Relaxed surfaces of ThCu4Mn (F-43m)

Miller indices refer to the conventional cell with roughly a = 7.2 Å. A slab's termination, or an adsorbate's site, needn't be the most stable one. Unless it was free, the lattice is the bulk crystal's, which may come from another functional.

A (111) slab (8 Cu, 2 Mn and 2 Th atoms, net moment 0.5 μB), relaxed in RPBE with the first 6 atoms held:
12
Lattice="5.1751 0 0 -2.5876 4.4818 0 0 0 22.449" pbc="T T F"
Th 0 2.988 6.652
Cu 0 0 7.074
Mn 2.588 1.494 7.673
Cu 0 1.468 9.179
Cu -1.316 3.748 9.179
Cu 1.316 3.748 9.179
Th 2.588 1.494 10.782
Cu 0 2.988 11.316
Mn 0 0 12.257
Cu 2.588 0.018 13.323
Cu 1.31 2.232 13.323
Cu 3.866 2.232 13.323

A (111) slab with C added as an adsorbate (1 C, 8 Cu, 2 Mn and 2 Th atoms, net moment 1.1 μB), relaxed in RPBE with the first 6 atoms held:
13
Lattice="5.1751 0 0 -2.5876 4.4818 0 0 0 22.449" pbc="T T F"
Cu 2.588 0.022 6.665
Cu 1.313 2.23 6.665
Cu 3.863 2.23 6.665
Mn 0 0 8.134
Cu 0 2.988 8.639
Th 2.588 1.494 9.179
Cu -0.039 1.477 10.782
Cu -1.328 3.71 10.782
Cu 1.258 3.714 10.807
Mn 2.617 1.511 12.228
Cu 2.469 4.414 12.801
C 1.472 0.85 13.501
Th -0.04 2.965 13.479

A (111) slab (8 Cu, 2 Mn and 2 Th atoms, net moment 0.1 μB), relaxed in RPBE with the first 6 atoms held:
12
Lattice="5.1751 0 0 -2.5876 4.4818 0 0 0 22.449" pbc="T T F"
Cu 2.588 0.022 6.665
Cu 1.313 2.23 6.665
Cu 3.863 2.23 6.665
Mn 0 0 8.134
Cu 0 2.988 8.639
Th 2.588 1.494 9.179
Cu -0.001 1.477 10.797
Cu -1.309 3.743 10.797
Cu 1.306 3.742 10.797
Mn 2.586 1.493 12.295
Cu 2.583 4.479 12.89
Th -0.003 2.986 13.322

A (111) slab (16 Cu, 4 Mn and 4 Th atoms, net moment 0.4 μB), relaxed in r2SCAN with the first 8 atoms held:
24
Lattice="5.0944 0 0 -2.5472 4.4119 0 0 0 30.6318" pbc="T T F"
Mn 0 0 13.499
Cu 0 2.941 13.999
Th 2.547 1.471 14.53
Cu 0 1.441 16.102
Cu -1.299 3.691 16.102
Cu 1.299 3.691 16.102
Mn 2.547 1.471 17.645
Cu 0 0 18.145
Cu 1.262 0.729 7.91
Cu 3.832 0.729 7.91
Cu 2.547 2.954 7.91
Mn 0 2.941 8.888
Cu 2.547 1.471 9.88
Th 0 0 10.395
Cu -1.25 2.219 11.967
Cu 1.25 2.219 11.967
Cu 0 4.385 11.967
Th 0 2.941 18.671
Cu 1.286 0.742 20.264
Cu 3.808 0.742 20.264
Cu 2.547 2.927 20.264
Mn 0 2.941 21.757
Cu 2.547 1.471 22.279
Th 0 0 22.787

A (111) slab (16 Cu, 4 Mn and 4 Th atoms, net moment 0.1 μB), relaxed in r2SCAN with the first 8 atoms held:
24
Lattice="5.0944 0 0 -2.5472 4.4119 0 0 0 30.6594" pbc="T T F"
Cu 0 2.941 12.456
Th 2.547 1.471 12.987
Cu 0 1.441 14.558
Cu -1.299 3.691 14.558
Cu 1.299 3.691 14.558
Mn 2.547 1.471 16.102
Cu 0 0 16.601
Th 0 2.941 17.132
Mn 0 2.941 8.037
Cu 2.547 1.471 8.371
Th 0 0 8.758
Cu -1.254 2.217 10.419
Cu 1.254 2.217 10.419
Cu 0 4.389 10.419
Mn 0 0 11.895
Cu 1.294 0.747 18.697
Cu 3.801 0.747 18.697
Cu 2.547 2.918 18.697
Mn 0 2.941 20.25
Cu 2.547 1.471 20.697
Th 0 0 21.26
Cu -1.252 2.218 22.724
Cu 1.252 2.218 22.724
Cu 0 4.387 22.724

A (100) slab (48 Cu, 12 Mn and 12 Th atoms), relaxed in r2SCAN:
72
Lattice="10.1663 0 0 0 10.1888 0 0 0 26.4149" pbc="T T F"
Mn 2.538 0.008 8.14
Mn 7.621 5.103 8.14
Cu 1.29 2.382 8.872
Cu 3.827 2.379 8.86
Cu 6.372 2.715 8.861
Cu 8.907 2.717 8.871
Cu 6.373 7.477 8.872
Cu 8.911 7.473 8.86
Cu 1.289 7.809 8.861
Cu 3.824 7.811 8.871
Th 5.299 0 9.48
Th 9.985 0.002 9.473
Th 0.215 5.095 9.48
Th 4.901 5.097 9.473
Cu 7.638 1.333 10.532
Cu 2.563 3.763 10.53
Cu 2.555 6.428 10.532
Cu 7.646 8.857 10.53
Cu 2.564 1.23 10.572
Cu 7.631 3.864 10.572
Cu 7.648 6.324 10.572
Cu 2.548 8.959 10.572
Mn 5.082 2.546 11.355
Mn 10.162 2.55 11.383
Mn 5.079 7.644 11.383
Mn 10.165 7.64 11.355
Cu 1.203 0.014 12.282
Cu 8.924 0.015 12.294
Cu 1.269 5.08 12.296
Cu 3.841 5.11 12.294
Cu 6.286 5.109 12.282
Cu 8.99 5.077 12.293
Cu 3.907 10.172 12.293
Cu 6.352 10.175 12.296
Th 2.571 2.515 13.202
Th 7.598 2.577 13.212
Th 7.654 7.61 13.202
Th 2.515 7.671 13.212
Cu 5.111 1.184 14.126
Cu 10.162 1.253 14.113
Cu 0.025 3.838 14.115
Cu 5.079 3.909 14.122
Cu 0.027 6.279 14.126
Cu 5.079 6.348 14.113
Cu 5.108 8.933 14.115
Cu 10.162 9.003 14.122
Mn 2.551 5.08 15.037
Mn 7.634 10.174 15.037
Mn 2.556 0.012 15.067
Mn 7.639 5.107 15.067
Cu 3.874 2.54 15.826
Cu 6.326 2.556 15.84
Cu 8.957 7.634 15.826
Cu 1.243 7.651 15.84
Cu 1.343 2.541 15.875
Cu 8.858 2.55 15.881
Cu 3.775 7.644 15.881
Cu 6.426 7.636 15.875
Th 0.017 0.199 16.948
Th 0.018 4.892 16.95
Th 5.1 5.294 16.948
Th 5.101 9.986 16.95
Cu 2.725 1.275 17.543
Cu 7.475 1.28 17.54
Cu 2.725 3.816 17.531
Cu 2.392 6.374 17.54
Cu 7.808 6.369 17.543
Cu 7.808 8.91 17.531
Cu 7.474 3.817 17.553
Cu 2.391 8.911 17.553
Mn 5.053 2.546 18.259
Mn 10.136 7.64 18.259

A (311) slab (24 Cu, 6 Mn and 6 Th atoms, net moment 0.2 μB), relaxed in r2SCAN with the first 12 atoms held:
36
Lattice="5.0944 0 0 2.5472 8.4209 0 0 0 27.841" pbc="T T F"
Mn 2.547 3.831 12.154
Cu 3.795 6.518 12.409
Cu 6.393 6.518 12.409
Cu 5.094 2.316 12.453
Th 2.547 0.764 12.698
Cu 5.094 4.58 13.515
Mn 5.094 0.005 14.326
Cu 1.248 2.693 14.581
Cu 3.846 2.693 14.581
Cu 5.094 6.911 14.625
Th 2.547 5.359 14.87
Cu 2.547 0.754 15.687
Mn 5.094 3.195 7.943
Th 5.094 0.005 8.241
Cu 2.547 1.534 8.206
Cu 3.873 5.714 8.243
Cu 6.316 5.714 8.243
Cu 2.547 3.799 9.1
Mn 5.094 7.706 9.874
Cu 1.276 1.918 10.238
Cu 3.819 1.918 10.238
Cu 2.547 6.21 10.284
Th 5.094 4.602 10.585
Cu 0 0 11.28
Mn 5.094 4.635 16.577
Cu 2.547 3.098 16.753
Cu 3.871 7.25 16.789
Cu 6.318 7.25 16.789
Th 5.094 1.504 17.015
Cu 2.547 5.387 17.926
Cu 1.276 3.478 18.835
Cu 3.819 3.478 18.835
Mn 2.547 0.961 18.864
Cu 2.547 7.718 18.924
Th 5.094 6.154 19.255
Cu 5.094 1.56 19.773

A (110) slab (32 Cu, 8 Mn and 8 Th atoms), relaxed in r2SCAN:
48
Lattice="8.7977 0 0 -2.95 8.3161 0 0 0 25.7581" pbc="T T F"
Cu 5.088 2.615 8.083
Cu -0.786 6.773 8.083
Th 8.762 0.011 8.934
Th 2.888 4.169 8.934
Mn 3.111 0.901 9.001
Mn 6.035 5.059 9.001
Cu 5.817 0.548 9.227
Cu 7.289 2.64 9.222
Cu -0.057 4.706 9.227
Cu 1.415 6.798 9.222
Cu 0.772 2.563 10.209
Cu 3.696 6.721 10.209
Cu 5.123 2.609 10.449
Cu -0.751 6.767 10.449
Cu 1.433 0.567 11.497
Mn 7.358 1.024 11.471
Cu 2.88 2.625 11.499
Cu 4.357 4.725 11.497
Mn 1.484 5.182 11.471
Cu 5.804 6.783 11.499
Th 4.382 0.013 11.733
Th 7.306 4.171 11.733
Cu 0.735 2.597 12.767
Cu 3.658 6.755 12.767
Cu 5.133 2.597 12.992
Cu -0.74 6.755 12.992
Th 8.781 0.013 14.025
Th 2.907 4.171 14.025
Cu 5.832 0.567 14.261
Mn 2.959 1.024 14.288
Cu 7.279 2.625 14.259
Cu -0.042 4.725 14.261
Mn 5.883 5.182 14.288
Cu 1.405 6.783 14.259
Cu 0.724 2.609 15.309
Cu 3.648 6.767 15.309
Cu 5.171 2.563 15.549
Cu -0.703 6.721 15.549
Cu 1.418 0.548 16.532
Cu 2.89 2.64 16.537
Cu 4.342 4.706 16.532
Cu 5.814 6.798 16.537
Th 4.363 0.011 16.824
Mn 7.51 0.901 16.757
Th 7.287 4.169 16.824
Mn 1.636 5.059 16.757
Cu 0.689 2.615 17.675
Cu 3.613 6.773 17.675

A (211) slab (56 Cu, 14 Mn and 14 Th atoms), relaxed in r2SCAN with the first 36 atoms held:
84
Lattice="5.0944 0 0 0 24.8745 0 0 0 25.223" pbc="T T F"
Cu 1.248 1.564 10.751
Cu 3.846 1.564 10.751
Cu 1.248 14.001 10.751
Cu 3.846 14.001 10.751
Th 2.547 4.139 11.501
Cu 0 5.71 11.53
Mn 2.547 7.254 11.501
Cu 2.547 11.899 11.501
Th 2.547 16.576 11.501
Cu 0 18.147 11.53
Mn 2.547 19.691 11.501
Cu 2.547 24.337 11.501
Cu 1.299 9.856 12.222
Cu 3.795 9.856 12.222
Cu 1.299 22.293 12.222
Cu 3.795 22.293 12.222
Cu 2.547 1.564 13.001
Mn 0 3.108 12.972
Cu 0 7.754 12.972
Th 0 12.43 12.972
Cu 2.547 14.001 13.001
Mn 0 15.545 12.972
Cu 0 20.191 12.972
Th 0 24.867 12.972
Cu 1.248 5.71 13.693
Cu 3.846 5.71 13.693
Cu 1.248 18.147 13.693
Cu 3.846 18.147 13.693
Cu 2.547 3.608 14.442
Th 2.547 8.284 14.442
Mn 2.547 11.399 14.442
Cu 2.547 16.045 14.442
Th 2.547 20.722 14.442
Mn 2.547 23.837 14.442
Cu 0 9.856 14.472
Cu 0 22.293 14.472
Cu 1.237 9.889 8.029
Cu 3.857 9.889 8.029
Cu 1.237 22.326 8.029
Cu 3.857 22.326 8.029
Th 2.547 0.051 8.479
Th 2.547 12.489 8.479
Cu 0 1.551 8.673
Mn 2.547 3.211 8.663
Cu 2.547 7.777 8.721
Cu 0 13.989 8.673
Mn 2.547 15.648 8.663
Cu 2.547 20.214 8.721
Cu 1.326 5.66 9.334
Cu 3.768 5.66 9.334
Cu 1.326 18.098 9.334
Cu 3.768 18.098 9.334
Cu 0 3.641 9.919
Cu 0 16.078 9.919
Mn 0 11.467 9.964
Mn 0 23.904 9.964
Th 0 8.27 10.053
Cu 2.547 9.929 10.107
Th 0 20.707 10.053
Cu 2.547 22.366 10.107
Cu 1.305 1.535 15.158
Cu 3.79 1.535 15.158
Cu 1.305 13.972 15.158
Cu 3.79 13.972 15.158
Th 0 4.231 15.981
Cu 2.547 5.66 15.971
Cu 0 11.897 15.955
Th 0 16.669 15.981
Cu 2.547 18.097 15.971
Cu 0 24.334 15.955
Mn 0 7.464 16.157
Mn 0 19.901 16.157
Cu 1.27 9.874 16.58
Cu 3.824 9.874 16.58
Cu 1.27 22.311 16.58
Cu 3.824 22.311 16.58
Cu 2.547 7.789 17.137
Cu 2.547 20.226 17.137
Mn 2.547 2.926 17.159
Mn 2.547 15.363 17.159
Cu 0 1.658 17.273
Cu 0 14.096 17.273
Th 2.547 12.388 17.392
Th 2.547 24.825 17.392
